Relaxed structures from a DFT study of CHCHCHCHCCH adsorbed on Mo(111)

They can include metastable forms and reference structures, such as a clean host or a free molecule. Learned potentials proposed many of the starting structures, and made any amorphous part.

A slab (C6H5Mo84), relaxed in rev-vdW-DF2 with the first 42 atoms held:
95
Lattice="11.7814 0 0 -5.8907 10.203 0 0 0 25" pbc="T T F"
Mo 9.257 0.486 6
Mo 1.683 1.943 6
Mo 5.891 3.401 6
Mo -1.683 4.859 6
Mo 2.525 6.316 6
Mo 6.732 7.774 6
Mo -0.841 9.231 6
Mo 6.732 0.972 6.909
Mo -0.841 2.429 6.909
Mo 3.366 3.887 6.909
Mo 7.574 5.344 6.909
Mo 0 6.802 6.909
Mo 4.208 8.26 6.909
Mo -3.366 9.717 6.909
Mo 0 0 7.818
Mo 4.208 1.458 7.818
Mo 8.415 2.915 7.818
Mo 0.842 4.373 7.818
Mo 5.049 5.83 7.818
Mo -2.525 7.288 7.818
Mo 1.683 8.745 7.818
Mo 9.257 0.486 8.727
Mo 1.683 1.943 8.727
Mo 5.891 3.401 8.727
Mo -1.683 4.859 8.727
Mo 2.525 6.316 8.727
Mo 6.732 7.774 8.727
Mo -0.841 9.231 8.727
Mo 6.732 0.972 9.636
Mo -0.841 2.429 9.636
Mo 3.366 3.887 9.636
Mo 7.574 5.344 9.636
Mo 0 6.802 9.636
Mo 4.208 8.26 9.636
Mo -3.366 9.717 9.636
Mo 0 0 10.545
Mo 4.208 1.458 10.545
Mo 8.415 2.915 10.545
Mo 0.842 4.373 10.545
Mo 5.049 5.83 10.545
Mo -2.525 7.288 10.545
Mo 1.683 8.745 10.545
Mo 9.249 0.484 11.465
Mo 1.69 1.939 11.463
Mo 5.891 3.395 11.466
Mo -1.678 4.859 11.458
Mo 2.519 6.32 11.475
Mo 6.72 7.774 11.458
Mo -0.84 9.227 11.477
Mo -3.361 9.695 12.347
Mo 6.719 0.967 12.403
Mo -0.846 2.423 12.375
Mo 3.364 3.882 12.392
Mo 7.567 5.34 12.384
Mo 0 6.806 12.417
Mo 4.201 8.26 12.4
Mo 4.204 1.43 13.323
Mo 8.416 2.924 13.285
Mo 0.835 4.377 13.296
Mo 5.034 5.82 13.301
Mo -2.537 7.285 13.265
Mo 1.673 8.751 13.308
Mo -5.877 10.196 13.3
Mo 9.275 0.483 14.25
Mo 1.696 1.965 14.196
Mo 5.855 3.399 14.25
Mo -1.714 4.884 14.242
Mo 6.703 7.749 14.216
Mo 2.523 6.328 14.277
Mo -0.886 9.218 14.301
Mo 6.769 1.048 15.043
Mo -0.836 2.424 14.999
Mo 3.346 3.849 15.036
Mo 7.559 5.354 15.023
Mo 4.224 8.273 15.046
Mo -3.438 9.682 15.043
Mo 0.002 6.744 15.079
Mo 8.441 2.921 15.749
Mo 5.022 5.818 15.746
Mo 0.01 0.064 15.782
Mo 0.836 4.334 15.754
Mo 1.676 8.784 15.776
Mo 4.076 1.384 15.884
Mo -2.651 7.264 15.863
C -0.225 9.935 16.404
C -0.359 8.489 16.53
C 2.549 0.269 17.053
H 5.273 0.256 17.333
H 1.762 0.936 17.474
C -1.145 7.803 17.535
C -3.415 9.131 17.616
C -2.468 8.114 17.978
H -0.665 6.965 18.051
H -4.385 8.902 18.084
H -2.87 7.391 18.699

A slab (C6H5Mo84), relaxed in rev-vdW-DF2 with the first 42 atoms held:
95
Lattice="11.7814 0 0 -5.8907 10.203 0 0 0 25" pbc="T T F"
Mo 9.257 0.486 6
Mo 1.683 1.943 6
Mo 5.891 3.401 6
Mo -1.683 4.859 6
Mo 2.525 6.316 6
Mo 6.732 7.774 6
Mo -0.841 9.231 6
Mo 6.732 0.972 6.909
Mo -0.841 2.429 6.909
Mo 3.366 3.887 6.909
Mo 7.574 5.344 6.909
Mo 0 6.802 6.909
Mo 4.208 8.26 6.909
Mo -3.366 9.717 6.909
Mo 0 0 7.818
Mo 4.208 1.458 7.818
Mo 8.415 2.915 7.818
Mo 0.842 4.373 7.818
Mo 5.049 5.83 7.818
Mo -2.525 7.288 7.818
Mo 1.683 8.745 7.818
Mo 9.257 0.486 8.727
Mo 1.683 1.943 8.727
Mo 5.891 3.401 8.727
Mo -1.683 4.859 8.727
Mo 2.525 6.316 8.727
Mo 6.732 7.774 8.727
Mo -0.841 9.231 8.727
Mo 6.732 0.972 9.636
Mo -0.841 2.429 9.636
Mo 3.366 3.887 9.636
Mo 7.574 5.344 9.636
Mo 0 6.802 9.636
Mo 4.208 8.26 9.636
Mo -3.366 9.717 9.636
Mo 0 0 10.545
Mo 4.208 1.458 10.545
Mo 8.415 2.915 10.545
Mo 0.842 4.373 10.545
Mo 5.049 5.83 10.545
Mo -2.525 7.288 10.545
Mo 1.683 8.745 10.545
Mo 9.257 0.489 11.469
Mo 1.683 1.939 11.468
Mo 5.887 3.4 11.466
Mo -1.692 4.861 11.468
Mo 2.52 6.321 11.458
Mo 6.732 7.775 11.475
Mo -0.847 9.233 11.459
Mo 6.727 0.98 12.4
Mo -0.843 2.427 12.395
Mo 3.36 3.879 12.391
Mo 7.566 5.338 12.385
Mo 0.001 6.804 12.384
Mo 4.211 8.256 12.394
Mo -3.377 9.71 12.403
Mo 4.203 1.451 13.3
Mo 8.406 2.915 13.296
Mo 0.834 4.369 13.287
Mo 5.051 5.827 13.258
Mo -2.533 7.294 13.286
Mo 1.673 8.755 13.282
Mo -5.885 10.199 13.313
Mo -0.846 9.242 14.248
Mo 9.276 0.5 14.272
Mo 1.645 1.921 14.28
Mo 5.824 3.425 14.28
Mo -1.655 4.856 14.26
Mo 2.527 6.313 14.263
Mo 6.681 7.749 14.324
Mo -0.853 2.438 15.045
Mo 3.258 3.882 15.022
Mo 0.004 6.807 15.009
Mo 4.112 8.284 15.031
Mo 6.764 0.93 15.054
Mo 7.622 5.309 15.052
Mo -3.333 9.747 15.067
Mo 4.181 1.494 15.778
Mo 8.389 2.89 15.785
Mo 0.818 4.388 15.767
Mo 4.899 5.837 15.802
Mo -2.478 7.36 15.755
Mo 1.66 8.739 15.768
Mo 5.836 10.173 15.784
C 6.222 2.659 16.416
C 6.49 4.106 16.54
C -4.475 8.36 16.457
C 7.013 6.917 16.655
H 8.012 6.197 16.797
H 5.624 2.284 17.305
H -4.87 8.959 17.335
C 5.943 4.904 17.625
C 6.113 6.327 17.646
H 5.362 4.423 18.419
H 5.68 6.934 18.445

A slab (C6H5Mo84), relaxed in rev-vdW-DF2 with the first 42 atoms held:
95
Lattice="11.7814 0 0 -5.8907 10.203 0 0 0 25" pbc="T T F"
Mo 9.257 0.486 6
Mo 1.683 1.943 6
Mo 5.891 3.401 6
Mo -1.683 4.859 6
Mo 2.525 6.316 6
Mo 6.732 7.774 6
Mo -0.841 9.231 6
Mo 6.732 0.972 6.909
Mo -0.841 2.429 6.909
Mo 3.366 3.887 6.909
Mo 7.574 5.344 6.909
Mo 0 6.802 6.909
Mo 4.208 8.26 6.909
Mo -3.366 9.717 6.909
Mo 0 0 7.818
Mo 4.208 1.458 7.818
Mo 8.415 2.915 7.818
Mo 0.842 4.373 7.818
Mo 5.049 5.83 7.818
Mo -2.525 7.288 7.818
Mo 1.683 8.745 7.818
Mo 9.257 0.486 8.727
Mo 1.683 1.943 8.727
Mo 5.891 3.401 8.727
Mo -1.683 4.859 8.727
Mo 2.525 6.316 8.727
Mo 6.732 7.774 8.727
Mo -0.841 9.231 8.727
Mo 6.732 0.972 9.636
Mo -0.841 2.429 9.636
Mo 3.366 3.887 9.636
Mo 7.574 5.344 9.636
Mo 0 6.802 9.636
Mo 4.208 8.26 9.636
Mo -3.366 9.717 9.636
Mo 0 0 10.545
Mo 4.208 1.458 10.545
Mo 8.415 2.915 10.545
Mo 0.842 4.373 10.545
Mo 5.049 5.83 10.545
Mo -2.525 7.288 10.545
Mo 1.683 8.745 10.545
Mo 9.264 0.485 11.46
Mo 1.682 1.937 11.468
Mo 5.891 3.41 11.475
Mo -1.686 4.853 11.466
Mo 2.527 6.316 11.463
Mo 6.727 7.769 11.475
Mo -0.847 9.229 11.452
Mo 6.736 0.974 12.374
Mo -0.842 2.424 12.397
Mo 3.364 3.878 12.383
Mo 7.579 5.346 12.399
Mo 0.002 6.791 12.382
Mo 4.215 8.243 12.395
Mo -3.376 9.704 12.405
Mo 4.203 1.447 13.291
Mo 8.408 2.931 13.306
Mo 0.84 4.365 13.297
Mo 5.072 5.837 13.328
Mo -2.543 7.272 13.267
Mo 1.663 8.746 13.271
Mo 5.896 10.191 13.31
Mo 9.264 0.499 14.229
Mo 5.868 3.407 14.227
Mo 2.536 6.289 14.24
Mo -0.853 9.2 14.22
Mo 1.671 1.95 14.264
Mo -1.685 4.845 14.255
Mo 6.76 7.732 14.305
Mo 6.738 0.963 14.983
Mo -0.851 2.43 15.039
Mo 3.365 3.873 15.026
Mo 0.008 6.782 15.003
Mo 4.096 8.286 15.019
Mo -3.33 9.774 15.073
Mo 7.615 5.27 15.183
Mo 1.638 8.765 15.742
Mo 4.212 1.446 15.755
Mo 8.406 2.825 15.85
Mo 0.862 4.382 15.753
Mo 5.023 5.815 15.815
Mo -2.497 7.299 15.79
Mo -5.87 10.17 15.791
C 5.771 8.004 16.372
C -4.624 8.472 16.569
C 7.097 4.013 17.059
H 6.202 3.416 17.31
H 5.371 7.518 17.304
C 6.949 5.375 17.43
C 8.075 6.311 17.541
C -3.767 7.763 17.518
H 6.016 5.664 17.963
H -2.841 5.881 18.071
H -3.121 8.333 18.195

A slab (C6H5Mo84), relaxed in rev-vdW-DF2 with the first 42 atoms held:
95
Lattice="11.7814 0 0 -5.8907 10.203 0 0 0 25" pbc="T T F"
Mo 9.257 0.486 6
Mo 1.683 1.943 6
Mo 5.891 3.401 6
Mo -1.683 4.859 6
Mo 2.525 6.316 6
Mo 6.732 7.774 6
Mo -0.841 9.231 6
Mo 6.732 0.972 6.909
Mo -0.841 2.429 6.909
Mo 3.366 3.887 6.909
Mo 7.574 5.344 6.909
Mo 0 6.802 6.909
Mo 4.208 8.26 6.909
Mo -3.366 9.717 6.909
Mo 0 0 7.818
Mo 4.208 1.458 7.818
Mo 8.415 2.915 7.818
Mo 0.842 4.373 7.818
Mo 5.049 5.83 7.818
Mo -2.525 7.288 7.818
Mo 1.683 8.745 7.818
Mo 9.257 0.486 8.727
Mo 1.683 1.943 8.727
Mo 5.891 3.401 8.727
Mo -1.683 4.859 8.727
Mo 2.525 6.316 8.727
Mo 6.732 7.774 8.727
Mo -0.841 9.231 8.727
Mo 6.732 0.972 9.636
Mo -0.841 2.429 9.636
Mo 3.366 3.887 9.636
Mo 7.574 5.344 9.636
Mo 0 6.802 9.636
Mo 4.208 8.26 9.636
Mo -3.366 9.717 9.636
Mo 0 0 10.545
Mo 4.208 1.458 10.545
Mo 8.415 2.915 10.545
Mo 0.842 4.373 10.545
Mo 5.049 5.83 10.545
Mo -2.525 7.288 10.545
Mo 1.683 8.745 10.545
Mo 9.271 0.48 11.468
Mo 1.682 1.938 11.468
Mo 5.897 3.401 11.461
Mo -1.692 4.859 11.47
Mo 2.522 6.32 11.454
Mo 6.734 7.774 11.479
Mo -0.849 9.226 11.459
Mo 6.737 0.965 12.383
Mo -0.84 2.427 12.415
Mo 3.366 3.87 12.353
Mo 7.566 5.344 12.411
Mo -0.004 6.789 12.374
Mo 4.224 8.254 12.414
Mo -3.377 9.715 12.402
Mo 4.209 1.468 13.279
Mo 8.415 2.906 13.297
Mo 0.839 4.367 13.29
Mo 5.039 5.819 13.278
Mo -2.541 7.29 13.308
Mo 1.68 8.747 13.283
Mo 5.88 10.183 13.319
Mo 2.542 6.306 14.125
Mo -0.849 9.216 14.239
Mo 9.258 0.486 14.265
Mo 1.636 1.977 14.259
Mo 5.867 3.42 14.252
Mo -1.685 4.86 14.268
Mo 6.728 7.708 14.308
Mo 6.725 0.963 15.005
Mo 3.356 3.858 15.03
Mo 7.596 5.251 15.041
Mo 0.012 6.775 15.004
Mo -3.331 9.807 15.031
Mo -0.852 2.448 15.059
Mo 4.128 8.232 15.119
Mo 1.624 8.767 15.748
Mo 4.241 1.433 15.752
Mo 8.412 2.881 15.763
Mo 0.994 4.506 15.828
Mo -2.53 7.259 15.763
Mo 5.892 10.17 15.787
Mo 4.941 5.751 15.93
C -4.517 8.486 16.351
C 5.876 8.014 16.573
C 2.821 5.046 16.975
H 2.701 7.302 17.236
H -3.862 8.18 17.233
C 3.356 6.396 17.264
C 5.722 7.135 17.728
H 3.049 4.355 17.815
C 4.577 6.412 18.075
H 6.613 6.966 18.346
H 4.672 5.682 18.887
